Relaxed structures: Cs2PbF2Cl2

Films of Cs2PbF2Cl2 with (100) faces were cut to different thicknesses. Each has the bulk's composition, and bare surfaces. Indices refer to the conventional cell of the ordered crystal (I4/mmm). The in-plane lattice was held at the bulk's, and all atoms relaxed.

Cs2PbF2Cl2 (I4/mmm), relaxed in PBEsol:
{"group": "I4/mmm", "cell": {"a": 4.864, "c": 17.213}, "sites": [["Cl", "4e", 0, 0, 0.167], ["Cs", "4e", 0, 0, 0.3668], ["F", "4c", 0, 0.5, 0], ["Pb", "2a", 0, 0, 0]]}

Cs2PbF2Cl2 (I4/mmm), relaxed in r2SCAN:
{"group": "I4/mmm", "cell": {"a": 4.905, "c": 17.357}, "sites": [["Cl", "4e", 0, 0, 0.167], ["Cs", "4e", 0, 0, 0.3684], ["F", "4c", 0, 0.5, 0], ["Pb", "2a", 0, 0, 0]]}

The (100) surface of Cs2PbF2Cl2 (I4/mmm), 4.9 Å film, relaxed in HSE06:
14
Lattice="17.6906 0 0 0 4.9267 0 0 0 15.4324" pbc="T T F"
Pb 8.845 2.463 6.234
Cl 5.934 2.463 6.417
Cl 11.757 2.463 6.417
F 8.845 0 6.673
Cs 2.324 2.463 6.854
Cs 15.367 2.463 6.854
F 0 0 7.015
F 8.845 2.463 8.417
Cs 6.521 0 8.578
Cs 11.169 0 8.578
F 0 2.463 8.759
Cl 2.912 0 9.016
Cl 14.779 0 9.016
Pb 0 0 9.198

The (100) surface of Cs2PbF2Cl2 (I4/mmm), 4.9 Å film, relaxed in PBEsol:
14
Lattice="17.2125 0 0 0 4.8645 0 0 0 15.4324" pbc="T T F"
Pb 8.606 2.432 6.21
Cl 5.738 2.432 6.426
Cl 11.475 2.432 6.426
F 8.606 0 6.648
Cs 2.239 2.432 6.881
Cs 14.973 2.432 6.881
F 0 0 7.025
F 8.606 2.432 8.407
Cs 6.367 0 8.551
Cs 10.846 0 8.551
F 0 2.432 8.785
Cl 2.869 0 9.007
Cl 14.344 0 9.007
Pb 0 0 9.223

The (100) surface of Cs2PbF2Cl2 (I4/mmm), 4.9 Å film, relaxed in r2SCAN:
14
Lattice="17.3569 0 0 0 4.9045 0 0 0 15.4324" pbc="T T F"
Pb 8.678 2.452 6.19
Cl 5.784 2.452 6.421
Cl 11.573 2.452 6.421
F 8.678 0 6.65
Cs 2.244 2.452 6.833
Cs 15.113 2.452 6.833
F 0 0 7.051
F 8.678 2.452 8.381
Cs 6.434 0 8.599
Cs 10.923 0 8.599
F 0 2.452 8.783
Cl 2.894 0 9.012
Cl 14.463 0 9.012
Pb 0 0 9.242

The (100) surface of Cs2PbF2Cl2 (I4/mmm), 7.3 Å film, relaxed in HSE06:
21
Lattice="17.6906 0 0 0 4.9267 0 0 0 17.8648" pbc="T T F"
F 0 0 6.535
Cl 5.943 2.463 6.52
Cl 11.747 2.463 6.52
Cs 2.391 2.463 6.563
Pb 8.845 2.463 6.612
Cs 15.3 2.463 6.563
F 8.845 0 6.975
Pb 0 0 8.932
Cl 2.915 0 8.932
Cs 6.444 0 8.932
Cs 11.246 0 8.932
Cl 14.775 0 8.932
F 0 2.463 8.932
F 8.845 2.463 8.932
F 8.845 0 10.889
F 0 0 11.329
Cs 2.391 2.463 11.302
Cl 5.943 2.463 11.345
Pb 8.845 2.463 11.253
Cl 11.747 2.463 11.345
Cs 15.3 2.463 11.302

The (100) surface of Cs2PbF2Cl2 (I4/mmm), 7.3 Å film, relaxed in PBEsol:
21
Lattice="17.2125 0 0 0 4.8645 0 0 0 17.8648" pbc="T T F"
F 0 0 6.543
Cs 2.297 2.432 6.616
Cl 5.74 2.432 6.568
Pb 8.606 2.432 6.613
Cl 11.472 2.432 6.568
Cs 14.916 2.432 6.616
F 8.606 0 6.982
Pb 0 0 8.932
Cl 2.872 0 8.932
Cs 6.298 0 8.932
Cs 10.914 0 8.932
Cl 14.34 0 8.932
F 0 2.432 8.932
F 8.606 2.432 8.932
F 8.606 0 10.882
Cs 2.297 2.432 11.249
Cs 14.916 2.432 11.249
F 0 0 11.322
Cl 5.74 2.432 11.297
Pb 8.606 2.432 11.252
Cl 11.472 2.432 11.297

The (100) surface of Cs2PbF2Cl2 (I4/mmm), 7.3 Å film, relaxed in r2SCAN:
21
Lattice="17.3569 0 0 0 4.9045 0 0 0 17.8648" pbc="T T F"
F 0 0 6.531
Cl 5.787 2.452 6.534
Cl 11.57 2.452 6.534
Cs 2.285 2.452 6.566
Pb 8.678 2.452 6.607
Cs 15.072 2.452 6.566
F 8.678 0 6.985
Pb 0 0 8.932
Cl 2.89 0 8.932
Cs 6.348 0 8.932
Cs 11.009 0 8.932
Cl 14.467 0 8.932
F 0 2.452 8.932
F 8.678 2.452 8.932
F 8.678 0 10.88
F 0 0 11.334
Cs 2.285 2.452 11.299
Cl 5.787 2.452 11.33
Pb 8.678 2.452 11.257
Cl 11.57 2.452 11.33
Cs 15.072 2.452 11.299

The (100) surface of Cs2PbF2Cl2 (I4/mmm), 9.7 Å film, relaxed in HSE06:
28
Lattice="17.6906 0 0 0 4.9267 0 0 0 20.2972" pbc="T T F"
Pb 8.845 2.463 6.275
Cl 5.916 2.463 6.382
Cl 11.774 2.463 6.382
F 8.845 0 6.696
Cs 2.402 2.463 6.658
Cs 15.289 2.463 6.658
F 0 0 6.765
F 8.845 2.463 8.479
Cs 6.494 0 8.668
Cs 11.196 0 8.668
F 0 2.463 8.721
Cl 2.899 0 8.93
Cl 14.792 0 8.93
Pb 0 0 8.998
Pb 8.845 2.463 11.299
Cl 5.947 2.463 11.367
Cl 11.744 2.463 11.367
F 8.845 0 11.577
Cs 2.351 2.463 11.629
Cs 15.339 2.463 11.629
F 0 0 11.818
F 8.845 2.463 13.533
Cs 6.444 0 13.639
Cs 11.247 0 13.639
F 0 2.463 13.601
Cl 2.929 0 13.915
Cl 14.762 0 13.915
Pb 0 0 14.022

The (100) surface of Cs2PbF2Cl2 (I4/mmm), 9.7 Å film, relaxed in PBEsol:
28
Lattice="17.2125 0 0 0 4.8645 0 0 0 20.2972" pbc="T T F"
Pb 8.606 2.432 6.314
Cl 5.727 2.432 6.468
Cl 11.485 2.432 6.468
F 8.606 0 6.744
F 0 0 6.816
Cs 2.293 2.432 6.752
Cs 14.919 2.432 6.752
F 8.606 2.432 8.538
Cs 6.339 0 8.712
Cs 10.873 0 8.712
F 0 2.432 8.809
Cl 2.864 0 8.981
Cl 14.349 0 8.981
Pb 0 0 9.075
Pb 8.606 2.432 11.222
Cl 5.743 2.432 11.316
Cl 11.47 2.432 11.316
F 8.606 0 11.488
Cs 2.267 2.432 11.585
Cs 14.946 2.432 11.585
F 0 0 11.759
Cs 6.313 0 13.545
Cs 10.9 0 13.545
F 8.606 2.432 13.482
F 0 2.432 13.554
Cl 2.879 0 13.829
Cl 14.333 0 13.829
Pb 0 0 13.983

The (100) surface of Cs2PbF2Cl2 (I4/mmm), 9.7 Å film, relaxed in r2SCAN:
28
Lattice="17.3569 0 0 0 4.9045 0 0 0 20.2972" pbc="T T F"
Pb 8.678 2.452 6.252
Cl 5.771 2.452 6.425
Cl 11.586 2.452 6.425
F 8.678 0 6.699
Cs 2.3 2.452 6.681
Cs 15.057 2.452 6.681
F 0 0 6.823
F 8.678 2.452 8.465
Cs 6.42 0 8.715
Cs 10.936 0 8.715
F 0 2.452 8.79
Cl 2.884 0 8.957
Cl 14.473 0 8.957
Pb 0 0 9.071
Pb 8.678 2.452 11.226
Cl 5.794 2.452 11.34
Cl 11.563 2.452 11.34
F 8.678 0 11.507
Cs 2.258 2.452 11.582
Cs 15.099 2.452 11.582
F 0 0 11.832
F 8.678 2.452 13.475
Cs 6.379 0 13.616
Cs 10.978 0 13.616
F 0 2.452 13.599
Cl 2.907 0 13.872
Cl 14.45 0 13.872
Pb 0 0 14.045

The (100) surface of Cs2PbF2Cl2 (I4/mmm), 12.2 Å film, relaxed in HSE06:
35
Lattice="17.6906 0 0 0 4.9267 0 0 0 22.7295" pbc="T T F"
F 0 0 6.519
Cs 2.385 2.463 6.522
Cl 5.938 2.463 6.511
Cl 11.753 2.463 6.511
Cs 15.305 2.463 6.522
Pb 8.845 2.463 6.562
F 8.845 0 6.959
F 0 2.463 8.645
Pb 0 0 8.836
Cl 2.916 0 8.84
Cl 14.774 0 8.84
F 8.845 2.463 8.828
Cs 6.452 0 8.852
Cs 11.239 0 8.852
F 0 0 11.365
F 8.845 0 11.365
Cs 2.415 2.463 11.365
Cl 5.946 2.463 11.365
Pb 8.845 2.463 11.365
Cl 11.744 2.463 11.365
Cs 15.275 2.463 11.365
Pb 0 0 13.894
Cl 2.916 0 13.89
Cs 6.452 0 13.877
Cs 11.239 0 13.877
Cl 14.774 0 13.89
F 8.845 2.463 13.901
F 0 2.463 14.085
F 8.845 0 15.771
F 0 0 16.211
Cs 2.385 2.463 16.207
Cl 5.938 2.463 16.219
Pb 8.845 2.463 16.168
Cl 11.753 2.463 16.219
Cs 15.305 2.463 16.207

The (100) surface of Cs2PbF2Cl2 (I4/mmm), 12.2 Å film, relaxed in PBEsol:
35
Lattice="17.2125 0 0 0 4.8645 0 0 0 22.7295" pbc="T T F"
F 0 0 6.554
Cs 2.298 2.432 6.619
Cl 5.741 2.432 6.614
Pb 8.606 2.432 6.594
Cl 11.471 2.432 6.614
Cs 14.915 2.432 6.619
F 8.606 0 6.997
F 0 2.432 8.714
Pb 0 0 8.878
Cl 2.874 0 8.895
Cs 6.314 0 8.914
Cs 10.899 0 8.914
Cl 14.338 0 8.895
F 8.606 2.432 8.867
F 0 0 11.365
F 8.606 0 11.365
Cs 2.314 2.432 11.365
Cl 5.741 2.432 11.365
Pb 8.606 2.432 11.365
Cl 11.472 2.432 11.365
Cs 14.899 2.432 11.365
Cl 2.874 0 13.834
Cs 6.314 0 13.815
Cs 10.899 0 13.815
Cl 14.338 0 13.834
Pb 0 0 13.852
F 8.606 2.432 13.862
F 0 2.432 14.016
F 8.606 0 15.733
Cs 2.298 2.432 16.111
Cl 5.741 2.432 16.115
Pb 8.606 2.432 16.136
Cl 11.471 2.432 16.115
Cs 14.915 2.432 16.111
F 0 0 16.176

The (100) surface of Cs2PbF2Cl2 (I4/mmm), 12.2 Å film, relaxed in r2SCAN:
35
Lattice="17.3569 0 0 0 4.9045 0 0 0 22.7295" pbc="T T F"
F 0 0 6.528
Cs 2.295 2.452 6.54
Cs 15.062 2.452 6.54
Cl 5.787 2.452 6.561
Pb 8.678 2.452 6.557
Cl 11.57 2.452 6.561
F 8.678 0 6.968
F 0 2.452 8.696
F 8.678 2.452 8.833
Pb 0 0 8.858
Cl 2.896 0 8.865
Cs 6.377 0 8.902
Cs 10.98 0 8.902
Cl 14.461 0 8.865
F 0 0 11.365
F 8.678 0 11.365
Cs 2.29 2.452 11.365
Cl 5.789 2.452 11.365
Pb 8.678 2.452 11.365
Cl 11.568 2.452 11.365
Cs 15.067 2.452 11.365
Cs 6.377 0 13.828
Cs 10.98 0 13.828
Pb 0 0 13.872
Cl 2.896 0 13.865
Cl 14.461 0 13.865
F 8.678 2.452 13.896
F 0 2.452 14.034
F 8.678 0 15.761
F 0 0 16.202
Cs 2.295 2.452 16.19
Cl 5.787 2.452 16.169
Pb 8.678 2.452 16.172
Cl 11.57 2.452 16.169
Cs 15.062 2.452 16.19
